Relaxed structures: Ni(001) on Ta-ended TaN(10−11) (tungsten carbide structure)

The metal film is strained to fit the substrate, and the learned potential PET-MAD placed it. DFT then relaxed the substrate's upper half and the film's two nearest planes, with the rest of the film rigid.

The strained film alone (60 Ni atoms), relaxed in r2SCAN+rVV10:
60
Lattice="-7.172 2.7372 0 -4.1788 -10.949 0 0 0 26.2101" pbc="T T F"
Ni -3.744 -6.414 15.233
Ni -6.124 -5.514 15.228
Ni -8.513 -4.596 15.236
Ni -5.686 -7.966 15.546
Ni -8.082 -7.051 15.549
Ni -10.471 -6.127 15.546
Ni -4.161 -3.977 15.545
Ni -6.557 -3.052 15.549
Ni -8.952 -2.144 15.548
Ni -3.272 -1.629 15.563
Ni -5.654 -0.712 15.569
Ni -8.043 0.198 15.568
Ni -2.404 0.641 15.564
Ni -4.791 1.55 15.569
Ni -7.179 2.466 15.572
Ni -4.976 -9.689 17.197
Ni -7.365 -8.775 17.199
Ni -9.758 -7.861 17.197
Ni -2.484 -3.161 17.195
Ni -4.873 -2.249 17.199
Ni -7.267 -1.333 17.197
Ni -1.637 -0.952 17.208
Ni -4.027 -0.038 17.22
Ni -6.422 0.877 17.218
Ni -4.143 -7.511 17.289
Ni -6.534 -6.597 17.29
Ni -8.925 -5.685 17.292
Ni -3.315 -5.337 17.292
Ni -5.707 -4.425 17.288
Ni -8.096 -3.511 17.292
Ni -5.761 -8.157 18.991
Ni -8.151 -7.245 18.991
Ni -10.542 -6.332 18.991
Ni -4.925 -5.967 18.991
Ni -7.316 -5.055 18.991
Ni -9.706 -4.142 18.991
Ni -4.089 -3.777 18.991
Ni -6.48 -2.865 18.991
Ni -8.871 -1.953 18.991
Ni -3.253 -1.588 18.991
Ni -5.644 -0.675 18.991
Ni -8.035 0.237 18.991
Ni -2.418 0.602 18.991
Ni -4.808 1.514 18.991
Ni -7.199 2.427 18.991
Ni -4.983 -9.708 20.724
Ni -7.374 -8.796 20.724
Ni -9.765 -7.883 20.724
Ni -4.148 -7.518 20.724
Ni -6.538 -6.606 20.724
Ni -8.929 -5.694 20.724
Ni -3.312 -5.329 20.724
Ni -5.702 -4.416 20.724
Ni -8.093 -3.504 20.724
Ni -2.476 -3.139 20.724
Ni -4.867 -2.226 20.724
Ni -7.257 -1.314 20.724
Ni -1.64 -0.949 20.724
Ni -4.031 -0.037 20.724
Ni -6.422 0.876 20.724

The substrate's slab alone (40 N and 40 Ta atoms), relaxed in r2SCAN+rVV10:
80
Lattice="-7.172 2.7372 0 -4.1788 -10.949 0 0 0 26.2101" pbc="T T F"
N -6.283 -8.582 5.5
N -9.346 -5.844 5.5
N -5.238 -5.844 5.5
N -8.302 -3.107 5.5
N -4.193 -3.107 5.5
N -7.257 -0.37 5.5
N -3.148 -0.37 5.5
N -6.212 2.368 5.5
Ta -4.046 -9.435 5.764
Ta -7.109 -6.698 5.764
Ta -3.001 -6.698 5.764
Ta -6.065 -3.961 5.764
Ta -1.957 -3.961 5.764
Ta -5.02 -1.223 5.764
Ta -0.912 -1.223 5.764
Ta -3.975 1.514 5.764
N -8.185 -7.854 7.324
N -4.077 -7.854 7.324
N -7.141 -5.117 7.324
N -3.032 -5.117 7.324
N -6.096 -2.38 7.324
N -1.988 -2.38 7.324
N -5.051 0.358 7.324
N -0.943 0.358 7.324
Ta -6.137 -8.635 7.636
Ta -9.201 -5.898 7.636
Ta -5.093 -5.898 7.636
Ta -8.156 -3.161 7.636
Ta -4.048 -3.16 7.636
Ta -7.112 -0.423 7.636
Ta -3.003 -0.423 7.636
Ta -6.067 2.314 7.636
N -10.2 -7.083 9.235
N -6.092 -7.083 9.235
N -9.156 -4.346 9.235
N -5.047 -4.346 9.235
N -8.111 -1.608 9.235
N -4.003 -1.608 9.235
N -7.066 1.129 9.235
N -2.958 1.129 9.235
Ta -8.146 -7.867 9.552
Ta -4.038 -7.867 9.552
Ta -7.101 -5.13 9.552
Ta -2.993 -5.13 9.552
Ta -6.057 -2.392 9.552
Ta -1.949 -2.392 9.552
Ta -5.012 0.345 9.552
Ta -0.904 0.345 9.552
N -5.032 -9.055 11.167
N -8.095 -6.318 11.167
N -3.987 -6.318 11.167
N -7.051 -3.58 11.167
N -2.942 -3.58 11.167
N -6.006 -0.843 11.167
N -1.898 -0.843 11.167
N -4.961 1.894 11.167
Ta -10.16 -7.097 11.458
Ta -6.052 -7.097 11.458
Ta -9.115 -4.36 11.458
Ta -5.007 -4.36 11.458
Ta -8.071 -1.623 11.458
Ta -3.962 -1.623 11.458
Ta -7.026 1.114 11.458
Ta -2.918 1.114 11.458
N -7.011 -8.299 12.994
N -10.074 -5.562 12.994
N -5.966 -5.562 12.994
N -9.03 -2.825 12.994
N -4.921 -2.825 12.994
N -7.985 -0.087 12.994
N -3.877 -0.087 12.994
N -6.94 2.65 12.994
Ta -5.012 -9.062 13.332
Ta -8.075 -6.325 13.332
Ta -3.967 -6.325 13.332
Ta -7.031 -3.588 13.332
Ta -2.922 -3.588 13.332
Ta -5.986 -0.85 13.332
Ta -1.878 -0.85 13.332
Ta -4.941 1.887 13.332

The strained film alone (60 Ni atoms), relaxed in r2SCAN+rVV10:
60
Lattice="-7.172 2.7372 0 -4.1788 -10.949 0 0 0 26.2101" pbc="T T F"
Ni -3.801 -9.023 15.663
Ni -6.192 -8.11 15.663
Ni -8.583 -7.198 15.663
Ni -2.966 -6.833 15.663
Ni -5.356 -5.921 15.663
Ni -7.747 -5.008 15.663
Ni -2.13 -4.643 15.663
Ni -4.52 -3.731 15.663
Ni -6.911 -2.818 15.663
Ni -1.294 -2.453 15.663
Ni -3.685 -1.541 15.663
Ni -6.075 -0.629 15.663
Ni -0.458 -0.264 15.663
Ni -2.849 0.649 15.663
Ni -5.24 1.561 15.663
Ni -5.415 -9.662 17.329
Ni -7.805 -8.749 17.329
Ni -10.196 -7.837 17.329
Ni -4.579 -7.472 17.329
Ni -6.97 -6.559 17.329
Ni -9.36 -5.647 17.329
Ni -3.743 -5.282 17.329
Ni -6.134 -4.37 17.329
Ni -8.525 -3.457 17.329
Ni -2.907 -3.092 17.329
Ni -5.298 -2.18 17.329
Ni -7.689 -1.267 17.329
Ni -2.072 -0.902 17.329
Ni -4.462 0.01 17.329
Ni -6.853 0.922 17.329
Ni -3.802 -9.024 19.085
Ni -6.193 -8.111 19.085
Ni -8.584 -7.199 19.085
Ni -2.967 -6.834 19.085
Ni -5.357 -5.922 19.085
Ni -7.748 -5.009 19.085
Ni -2.131 -4.644 19.085
Ni -4.522 -3.732 19.085
Ni -6.912 -2.819 19.085
Ni -1.295 -2.454 19.085
Ni -3.686 -1.542 19.085
Ni -6.076 -0.63 19.085
Ni -0.459 -0.265 19.085
Ni -2.85 0.648 19.085
Ni -5.241 1.56 19.085
Ni -5.416 -9.662 20.819
Ni -7.806 -8.75 20.819
Ni -10.197 -7.838 20.819
Ni -4.58 -7.473 20.819
Ni -6.971 -6.56 20.819
Ni -9.361 -5.648 20.819
Ni -3.744 -5.283 20.819
Ni -6.135 -4.37 20.819
Ni -8.525 -3.458 20.819
Ni -2.908 -3.093 20.819
Ni -5.299 -2.181 20.819
Ni -7.69 -1.268 20.819
Ni -2.073 -0.903 20.819
Ni -4.463 0.009 20.819
Ni -6.854 0.922 20.819
